Relaxed structures: P63/mmc NbSe2(0001) on I-42d SiO2(110)

12 cells of NbSe2(0001) on 5 of SiO2(110), with [11-20] along [1-10]; the film is strained by +1.3% and −0.3% in the plane and +0.0% along its normal. The learned potential PET-MAD placed the film on the substrate, for up to three pairs of terminations. DFT then relaxed up to 6 Å on each side of the interface, with the rest of the substrate held and the rest of the film rigid, and the same atoms of each slab alone.

The interface (24 Nb, 110 O, 48 Se and 55 Si atoms), relaxed in r2SCAN+rVV10:
237
Lattice="4.7502 5.0174 0 -15.6244 10.0349 0 0 0 43.2" pbc="T T F"
O 0.726 2.079 6.693
O -9.598 7.096 6.693
O -4.573 7.096 6.693
O 0.452 7.096 6.693
O -9.873 12.114 6.693
Si -3.119 2.477 7.549
Si 1.906 2.477 7.549
Si -8.419 7.495 7.549
Si -3.394 7.495 7.549
Si -8.694 12.512 7.549
O -2.53 3.944 7.828
O 2.495 3.944 7.828
O -12.855 8.961 7.828
O -7.83 8.961 7.828
O -2.805 8.961 7.828
O -2.291 1.488 8.515
O -7.591 6.505 8.515
O -2.566 6.505 8.515
O -12.89 11.522 8.515
O -7.866 11.522 8.515
Si -2.771 4.988 9.038
Si 2.254 4.988 9.038
Si -13.095 10.005 9.038
Si -8.07 10.005 9.038
Si -3.045 10.005 9.038
O -4.275 4.742 9.57
O 0.75 4.742 9.57
O -14.599 9.76 9.57
O -9.574 9.76 9.57
O -4.549 9.76 9.57
O -6.785 4.736 10.266
O -1.76 4.736 10.266
O 3.265 4.736 10.266
O -12.085 9.754 10.266
O -7.06 9.754 10.266
Si -5.288 5.017 10.792
Si -0.263 5.017 10.792
Si -15.613 10.035 10.792
Si -10.588 10.035 10.792
Si -5.563 10.035 10.792
O 0.188 1.528 11.28
O -10.137 6.546 11.28
O -5.112 6.546 11.28
O -0.087 6.546 11.28
O -10.411 11.563 11.28
O -4.975 4.034 12.031
O 0.05 4.034 12.031
O -10.275 9.051 12.031
O -5.25 9.051 12.031
O -10.549 14.069 12.031
Si -0.137 2.509 12.522
Si -10.462 7.526 12.522
Si -5.437 7.526 12.522
Si -0.412 7.526 12.522
Si -10.737 12.544 12.522
O -1.65 2.238 13.013
O -6.95 7.255 13.013
O -1.925 7.255 13.013
O -12.249 12.273 13.013
O -7.224 12.273 13.013
O 0.863 2.238 13.758
O -9.462 7.255 13.758
O -4.437 7.255 13.758
O 0.588 7.255 13.758
O -9.737 12.273 13.758
Si -2.65 2.509 14.249
Si 2.375 2.509 14.249
Si -7.95 7.526 14.249
Si -2.925 7.526 14.249
Si -8.224 12.544 14.249
O -2.462 4.034 14.74
O 2.563 4.034 14.74
O -12.787 9.051 14.74
O -7.762 9.051 14.74
O -2.737 9.051 14.74
O -2.325 1.525 15.486
O -7.625 6.543 15.486
O -2.6 6.543 15.486
O -12.924 11.56 15.486
O -7.899 11.56 15.486
Si -7.812 5.017 15.976
Si -2.787 5.017 15.976
Si 2.238 5.017 15.976
Si -13.112 10.035 15.976
Si -8.087 10.035 15.976
O -4.3 4.747 16.467
O 0.725 4.747 16.467
O -14.624 9.764 16.467
O -9.6 9.764 16.467
O -4.574 9.764 16.467
O -6.812 4.747 17.213
O -1.787 4.747 17.213
O 3.238 4.747 17.213
O -12.112 9.764 17.213
O -7.087 9.764 17.213
Si 0 0 17.704
Si -5.3 5.017 17.704
Si -0.275 5.017 17.704
Si -10.6 10.035 17.704
Si -5.575 10.035 17.704
O 0.188 1.525 18.195
O -10.137 6.543 18.195
O -5.112 6.543 18.195
O -0.087 6.543 18.195
O -10.412 11.56 18.195
O -4.975 4.034 18.94
O 0.05 4.034 18.94
O -10.275 9.051 18.94
O -5.25 9.051 18.94
O -10.549 14.069 18.94
Si -0.137 2.509 19.431
Si -10.462 7.526 19.431
Si -5.437 7.526 19.431
Si -0.412 7.526 19.431
Si -10.737 12.544 19.431
O -1.657 2.131 19.831
O -1.904 7.136 19.88
O -7.222 12.182 19.873
O -12.25 12.326 19.958
O -6.923 7.43 20.106
O -4.415 7.223 20.627
O 0.822 2.221 20.674
O -9.463 7.225 20.67
O 0.617 7.327 20.671
O -9.706 12.329 20.673
Si -2.583 2.505 21.091
Si -2.907 7.454 21.096
Si -8.161 12.501 21.143
Si 2.321 2.522 21.159
Si -8.005 7.484 21.331
O -2.114 4.013 21.488
O -12.476 8.993 21.588
O -2.589 8.959 21.552
O 2.382 4.035 21.711
O -8.118 8.907 22.116
O -2.681 6.461 22.339
O -13.02 11.51 22.339
O -2.283 1.555 22.366
O -7.618 6.347 22.418
O -7.875 11.497 22.375
Si -2.645 4.907 22.728
Si -12.956 9.967 22.786
Si 2.337 5.076 22.94
Si -2.864 9.824 22.891
O -4.068 4.22 23.034
O -14.371 9.316 23.19
Si -8.057 10.112 23.194
O -4.294 9.295 23.486
O 0.957 4.964 23.787
O -6.481 4.459 23.994
O 3.521 4.738 23.953
O -1.632 4.891 23.998
O -11.918 10.039 24.026
O -6.79 9.835 24.165
O -9.367 10.337 24.153
Si -5.009 3.883 24.311
O -0.274 7.241 24.413
Si -10.68 14.19 24.401
Si -0.303 5.628 24.52
Si -5.245 10.183 24.457
O -10.852 12.547 24.591
Si -10.762 10.928 24.706
O -9.481 6.577 24.753
O -4.249 4.807 25.416
O -14.784 10.272 25.439
Se -0.354 4.656 26.716
Se -2.824 2.014 26.817
Se 3.009 3.7 26.924
Se -7.325 6.271 26.92
Se -4.924 8.869 26.879
Se -1.586 7.915 26.977
Se -11.399 10.425 26.985
Se 0.652 0.941 27.135
Se -10.607 7.115 27.135
Se -8.226 9.568 27.101
Se -9.123 12.879 27.073
Se -4.007 5.228 27.175
Nb -0.966 2.643 28.435
Nb 1.507 5.099 28.528
Nb -1.776 5.884 28.531
Nb -4.302 3.169 28.614
Nb -5.497 6.864 28.565
Nb -2.944 9.34 28.62
Nb -12.967 11.852 28.582
Nb -8.638 7.605 28.747
Nb -6.32 10.168 28.721
Nb -10.746 14.092 28.723
Nb -12.064 8.378 28.782
Nb -9.577 11.026 28.761
Se -3.862 5.357 30.005
Se 0.574 1.226 30.056
Se -2.73 1.986 30.222
Se -0.423 4.501 30.159
Se -1.513 7.831 30.248
Se -4.845 8.719 30.249
Se 2.891 3.712 30.292
Se -7.187 6.184 30.347
Se -11.611 10.429 30.265
Se -10.569 7.055 30.423
Se -8.213 9.562 30.4
Se -9.225 12.935 30.454
Se 1.038 3.154 33.295
Se -2.357 3.99 33.295
Se -5.753 4.827 33.295
Se 3.413 5.663 33.295
Se 0.018 6.499 33.295
Se -3.378 7.335 33.295
Se -6.774 8.171 33.295
Se -10.169 9.008 33.295
Se -13.565 9.844 33.295
Se -4.399 10.68 33.295
Se -7.794 11.517 33.295
Se -11.19 12.353 33.295
Nb -0.893 2.601 34.939
Nb -4.288 3.438 34.939
Nb 1.483 5.11 34.939
Nb -1.913 5.947 34.939
Nb -5.309 6.783 34.939
Nb -8.705 7.619 34.939
Nb -12.101 8.455 34.939
Nb -2.934 9.291 34.939
Nb -6.33 10.128 34.939
Nb -9.726 10.964 34.939
Nb -13.121 11.8 34.939
Nb -10.746 14.309 34.939
Se 1.035 3.152 36.601
Se -2.361 3.988 36.601
Se -5.757 4.824 36.601
Se 3.41 5.661 36.601
Se 0.014 6.497 36.601
Se -3.381 7.333 36.601
Se -6.777 8.169 36.601
Se -10.173 9.006 36.601
Se -13.569 9.842 36.601
Se -4.402 10.678 36.601
Se -7.798 11.514 36.601
Se -11.194 12.351 36.601

The strained slab of P63/mmc NbSe2(0001) alone (24 Nb and 48 Se atoms), relaxed in r2SCAN+rVV10:
72
Lattice="4.7502 5.0174 0 -15.6244 10.0349 0 0 0 23.04" pbc="T T F"
Se 0.573 1.207 6.739
Se -2.823 2.044 6.739
Se 2.948 3.716 6.739
Se -0.448 4.552 6.739
Se -3.843 5.389 6.739
Se -7.239 6.225 6.739
Se -10.635 7.061 6.739
Se -1.468 7.897 6.739
Se -4.864 8.734 6.739
Se -8.26 9.57 6.739
Se -11.656 10.406 6.739
Se -9.28 12.915 6.739
Nb -0.892 2.598 8.402
Nb -4.288 3.434 8.402
Nb 1.483 5.106 8.402
Nb -1.913 5.943 8.402
Nb -5.308 6.779 8.402
Nb -8.704 7.615 8.402
Nb -12.1 8.451 8.402
Nb -2.933 9.287 8.402
Nb -6.329 10.124 8.402
Nb -9.725 10.96 8.402
Nb -13.121 11.796 8.402
Nb -10.745 14.305 8.402
Se 0.574 1.211 10.042
Se -2.821 2.047 10.042
Se 2.95 3.719 10.042
Se -0.446 4.556 10.042
Se -3.842 5.392 10.042
Se -7.238 6.228 10.042
Se -10.634 7.064 10.042
Se -1.467 7.901 10.042
Se -4.863 8.737 10.042
Se -8.258 9.573 10.042
Se -11.654 10.409 10.042
Se -9.279 12.918 10.042
Se 1.035 3.144 12.995
Se -2.361 3.98 12.995
Se -5.756 4.817 12.995
Se 3.41 5.653 12.995
Se 0.015 6.489 12.995
Se -3.381 7.325 12.995
Se -6.777 8.162 12.995
Se -10.173 8.998 12.995
Se -13.569 9.834 12.995
Se -4.402 10.671 12.995
Se -7.798 11.507 12.995
Se -11.193 12.343 12.995
Nb -0.896 2.592 14.639
Nb -4.292 3.428 14.639
Nb 1.479 5.1 14.639
Nb -1.916 5.937 14.639
Nb -5.312 6.773 14.639
Nb -8.708 7.609 14.639
Nb -12.104 8.445 14.639
Nb -2.937 9.282 14.639
Nb -6.333 10.118 14.639
Nb -9.729 10.954 14.639
Nb -13.124 11.79 14.639
Nb -10.749 14.299 14.639
Se 1.032 3.142 16.301
Se -2.364 3.978 16.301
Se -5.76 4.815 16.301
Se 3.407 5.651 16.301
Se 0.011 6.487 16.301
Se -3.385 7.323 16.301
Se -6.78 8.16 16.301
Se -10.176 8.996 16.301
Se -13.572 9.832 16.301
Se -4.405 10.668 16.301
Se -7.801 11.505 16.301
Se -11.197 12.341 16.301
